Relaxed structures: F-43m InAs(110) on Pnma Sr3GeO(100)

3 cells of InAs(110) on 1 of Sr3GeO(100), with [1-1-2] along [001]; the film is strained by −4.4% and −4.5% in the plane and +3.9% along its normal. The learned potential PET-MAD placed the film on the substrate, for up to three pairs of terminations. DFT then relaxed up to 6 Å on each side of the interface, with the rest of the substrate held and the rest of the film rigid, and the same atoms of each slab alone.

The interface (33 As, 14 Ge, 33 In, 14 O and 42 Sr atoms), relaxed in r2SCAN+rVV10:
136
Lattice="7.1282 0 0 0 10.0686 0 0 0 61.44" pbc="T T F"
Sr 1.279 0.061 6.662
Sr 1.278 4.978 6.661
Sr 3.939 2.519 7.738
O 3.374 0.057 7.958
O 3.373 4.974 7.955
Sr 3.493 7.553 7.991
Ge 0.22 7.553 8.081
Ge 0.11 2.516 8.188
Sr 5.58 5.208 9.411
Sr 5.577 9.895 9.412
Sr 2.047 0.258 10.025
Sr 2.046 4.777 10.023
Ge 3.642 7.553 11.375
O 7.118 0.014 11.513
Sr 6.74 2.518 11.504
O 7.119 5.019 11.512
Sr 0.336 7.552 11.486
Ge 3.582 2.519 11.687
Sr 5.174 5.329 13.109
Sr 5.174 9.774 13.109
Sr 1.61 0.295 13.451
Sr 1.61 4.74 13.451
Ge 7.101 7.551 14.942
Sr 3.969 2.517 15.014
O 3.564 0 15.059
O 3.564 5.034 15.059
Sr 3.159 7.551 15.104
Ge 0.027 2.517 15.176
Sr 5.518 5.329 16.667
Sr 5.518 9.774 16.667
Sr 1.954 0.295 17.009
Sr 1.954 4.74 17.009
Ge 3.591 7.551 18.5
O 0 0 18.617
Sr 6.723 2.517 18.572
O 0 5.034 18.617
Ge 3.537 2.517 18.734
Sr 0.405 7.551 18.662
Sr 5.174 5.329 20.226
Sr 5.174 9.774 20.226
Sr 1.61 0.295 20.567
Sr 1.61 4.74 20.567
Sr 3.969 2.517 22.131
Ge 7.101 7.551 22.058
O 3.564 0 22.175
O 3.564 5.034 22.175
Sr 3.159 7.551 22.221
Ge 0.027 2.517 22.293
Sr 5.518 5.329 23.784
Sr 5.518 9.774 23.784
Sr 1.954 0.295 24.126
Sr 1.954 4.74 24.126
Ge 3.561 7.559 25.503
Sr 0.344 7.574 25.625
Ge 3.604 2.514 25.692
O 0.025 5.032 25.663
O 0.001 10.059 25.715
Sr 6.906 2.492 25.77
Sr 5.026 5.192 27.16
Sr 5.041 9.916 27.294
Sr 1.452 5.026 27.849
Sr 1.37 10.028 28.131
Ge 6.73 7.411 28.634
Sr 3.407 2.546 29.044
Ge 6.747 2.525 29.039
O 3.589 5.077 29.043
O 3.578 10.052 29.162
Sr 3.456 7.538 29.53
Sr 5.433 4.798 30.773
In 0.187 7.6 31.135
Sr 4.853 0.277 31.341
In 0.623 2.341 31.587
As 1.251 9.866 31.91
As 3.045 3.279 32.116
In 2.466 5.879 32.414
As 4.87 7.339 32.472
As 6.524 3.398 34.041
As 4.287 10.035 34.35
In 6.181 5.999 34.408
In 1.769 9.416 34.439
In 4.055 2.562 34.462
As 1.52 6.822 34.634
In 0.378 2.721 36.507
As 0.543 0.132 36.63
As 2.883 3.407 36.635
In 2.8 5.968 36.705
As 5.222 6.798 36.693
In 5.216 9.395 36.652
As 4.077 0.086 38.877
In 4 2.659 38.877
As 6.453 3.442 38.877
In 6.376 6.016 38.877
As 1.701 6.798 38.877
In 1.624 9.372 38.877
As 0.513 0.086 41.112
In 0.436 2.659 41.112
As 2.889 3.442 41.112
In 2.812 6.016 41.112
As 5.265 6.798 41.112
In 5.188 9.372 41.112
As 4.077 0.086 43.347
In 4 2.659 43.347
As 6.453 3.442 43.347
In 6.376 6.016 43.347
As 1.701 6.798 43.347
In 1.624 9.372 43.347
As 0.513 0.086 45.582
In 0.436 2.659 45.582
As 2.889 3.442 45.582
In 2.812 6.016 45.582
As 5.265 6.798 45.582
In 5.188 9.372 45.582
As 4.077 0.086 47.817
In 4 2.659 47.818
As 6.453 3.442 47.817
In 6.376 6.016 47.818
As 1.701 6.798 47.817
In 1.624 9.372 47.818
In 0.457 2.642 50.011
In 2.833 5.998 50.011
In 5.209 9.354 50.011
As 0.541 0.065 50.077
As 2.917 3.421 50.077
As 5.293 6.777 50.077
As 4.071 0.08 52.23
As 6.447 3.436 52.23
As 1.695 6.792 52.23
In 3.985 2.659 52.377
In 6.361 6.015 52.377
In 1.609 9.372 52.377
In 0.812 2.384 54.047
In 3.188 5.74 54.047
In 5.564 9.097 54.047
As 3.095 3.286 54.807
As 5.471 6.643 54.807
As 0.719 9.999 54.807

The strained slab of F-43m InAs(110) alone (33 As and 33 In atoms), relaxed in r2SCAN+rVV10:
66
Lattice="7.1282 0 0 0 10.0686 0 0 0 36" pbc="T T F"
As 3.093 3.331 6.531
As 5.469 6.687 6.53
As 0.717 10.043 6.531
In 0.809 2.427 7.291
In 3.186 5.784 7.291
In 5.562 9.14 7.291
In 3.987 2.696 8.945
In 6.363 6.053 8.945
In 1.61 9.409 8.946
As 4.076 0.116 9.124
As 6.452 3.472 9.123
As 1.7 6.828 9.124
As 0.555 0.092 11.259
In 0.468 2.672 11.336
As 2.932 3.448 11.259
In 2.845 6.028 11.336
As 5.308 6.805 11.258
In 5.22 9.384 11.336
As 4.083 0.119 13.529
In 4.006 2.693 13.53
As 6.459 3.475 13.529
In 6.382 6.049 13.53
As 1.706 6.832 13.529
In 1.63 9.405 13.53
As 0.518 0.119 15.764
In 0.442 2.693 15.765
As 2.894 3.475 15.764
In 2.818 6.049 15.765
As 5.271 6.832 15.764
In 5.194 9.405 15.765
As 4.083 0.119 18
In 4.006 2.693 18
As 6.459 3.475 18
In 6.382 6.049 18
As 1.706 6.832 18
In 1.63 9.405 18
As 0.518 0.119 20.235
In 0.442 2.693 20.235
As 2.894 3.475 20.235
In 2.818 6.049 20.235
As 5.271 6.832 20.235
In 5.194 9.405 20.235
As 4.083 0.119 22.47
In 4.006 2.693 22.47
As 6.459 3.475 22.47
In 6.382 6.049 22.47
As 1.706 6.832 22.47
In 1.63 9.405 22.47
As 0.546 0.098 24.73
In 0.463 2.675 24.663
As 2.923 3.454 24.73
In 2.839 6.031 24.663
As 5.298 6.81 24.73
In 5.215 9.387 24.663
As 4.077 0.113 26.883
As 6.453 3.469 26.883
As 1.701 6.825 26.883
In 3.99 2.692 27.03
In 6.366 6.049 27.03
In 1.614 9.405 27.03
In 0.818 2.417 28.699
In 3.194 5.774 28.699
In 5.57 9.13 28.699
As 3.101 3.32 29.459
As 5.477 6.676 29.459
As 0.725 10.032 29.459

The interface (33 As, 14 Ge, 33 In, 14 O and 42 Sr atoms), relaxed in r2SCAN+rVV10:
136
Lattice="7.1282 0 0 0 10.0686 0 0 0 61.44" pbc="T T F"
Sr 6.179 5.039 6.52
Sr 1.11 0.029 6.577
Sr 3.781 2.507 7.737
Sr 3.358 7.479 7.715
O 4.014 5.009 7.752
O 3.233 10.053 7.826
Ge 0.103 7.492 8.041
Ge 0.01 2.479 8.069
Sr 5.468 9.826 9.336
Sr 1.79 4.812 9.583
Sr 5.325 5.294 9.749
Sr 1.973 0.207 9.913
Ge 3.589 7.576 11.321
Sr 6.764 2.494 11.386
O 0.009 5.019 11.45
O 7.096 10.065 11.442
Ge 3.527 2.583 11.507
Sr 0.384 7.553 11.452
Sr 5.174 5.329 13.029
Sr 5.174 9.774 13.029
Sr 1.61 0.295 13.371
Sr 1.61 4.74 13.371
Sr 3.969 2.517 14.935
Ge 7.101 7.551 14.862
O 3.564 0 14.98
O 3.564 5.034 14.98
Sr 3.159 7.551 15.024
Ge 0.027 2.517 15.097
Sr 5.518 5.329 16.588
Sr 5.518 9.774 16.588
Sr 1.954 0.295 16.93
Sr 1.954 4.74 16.93
Ge 3.591 7.551 18.421
O 0 0 18.538
Sr 6.723 2.517 18.493
O 0 5.034 18.538
Sr 0.405 7.551 18.583
Ge 3.537 2.517 18.655
Sr 5.174 5.329 20.146
Sr 5.174 9.774 20.146
Sr 1.61 0.295 20.488
Sr 1.61 4.74 20.488
Ge 7.101 7.551 21.979
O 3.564 0 22.096
Sr 3.969 2.517 22.051
O 3.564 5.034 22.096
Sr 3.159 7.551 22.141
Ge 0.027 2.517 22.213
Sr 5.518 5.329 23.704
Sr 5.518 9.774 23.704
Sr 1.954 0.295 24.046
Sr 1.954 4.74 24.046
Sr 0.39 7.538 25.492
Ge 3.561 7.515 25.486
O 0.044 0.015 25.623
Sr 6.769 2.539 25.643
O 7.116 5.021 25.615
Ge 3.54 2.518 25.796
Sr 5.13 9.784 27.095
Sr 5.102 5.308 27.41
Sr 1.572 4.893 27.649
Sr 1.703 0.22 27.713
Ge 7.027 7.705 28.516
O 3.867 9.999 29.071
Sr 3.877 2.471 29.212
O 3.36 5.122 29.194
Ge 0.102 2.607 29.334
Sr 3.261 7.638 29.521
In 6.799 6.458 30.64
Sr 5.995 9.963 30.638
Sr 2.4 4.664 31.466
In 6.443 2.844 31.987
As 1.291 8.334 31.995
As 3.872 1.931 32.287
As 5.399 5.211 32.295
In 3.313 9.58 32.97
As 0.377 1.865 34.325
In 0.457 9.3 34.413
As 2.429 5.347 34.455
In 2.825 2.783 34.634
As 5.082 8.56 34.57
In 4.933 5.971 34.735
In 6.401 2.554 36.663
As 1.452 8.557 36.747
As 3.911 1.848 36.8
As 6.232 5.139 36.818
In 1.546 5.963 36.786
In 3.916 9.347 36.804
As 0.294 1.837 39.006
In 2.747 2.62 39.006
As 2.67 5.193 39.006
In 5.122 5.976 39.006
As 5.046 8.549 39.006
In 0.37 9.332 39.006
As 3.858 1.837 41.241
In 6.311 2.62 41.242
As 6.234 5.193 41.241
In 1.558 5.976 41.242
As 1.482 8.549 41.241
In 3.934 9.332 41.242
As 0.294 1.837 43.476
In 2.747 2.62 43.477
As 2.67 5.193 43.476
In 5.122 5.976 43.477
As 5.046 8.549 43.476
In 0.37 9.332 43.477
As 3.858 1.837 45.711
In 6.311 2.62 45.712
As 6.234 5.193 45.711
In 1.558 5.976 45.712
As 1.482 8.549 45.711
In 3.934 9.332 45.712
As 0.294 1.837 47.946
In 2.747 2.62 47.947
As 2.67 5.193 47.946
In 5.122 5.976 47.947
As 5.046 8.549 47.946
In 0.37 9.332 47.947
In 6.289 2.637 50.14
In 1.537 5.994 50.14
In 3.913 9.35 50.14
As 3.83 1.859 50.206
As 6.206 5.215 50.206
As 1.454 8.571 50.206
As 0.299 1.843 52.359
As 2.675 5.199 52.359
As 5.051 8.555 52.359
In 2.762 2.62 52.507
In 5.138 5.976 52.507
In 0.386 9.332 52.507
In 5.935 2.895 54.176
In 1.183 6.251 54.176
In 3.559 9.607 54.176
As 3.651 1.993 54.936
As 6.027 5.349 54.936
As 1.275 8.705 54.936
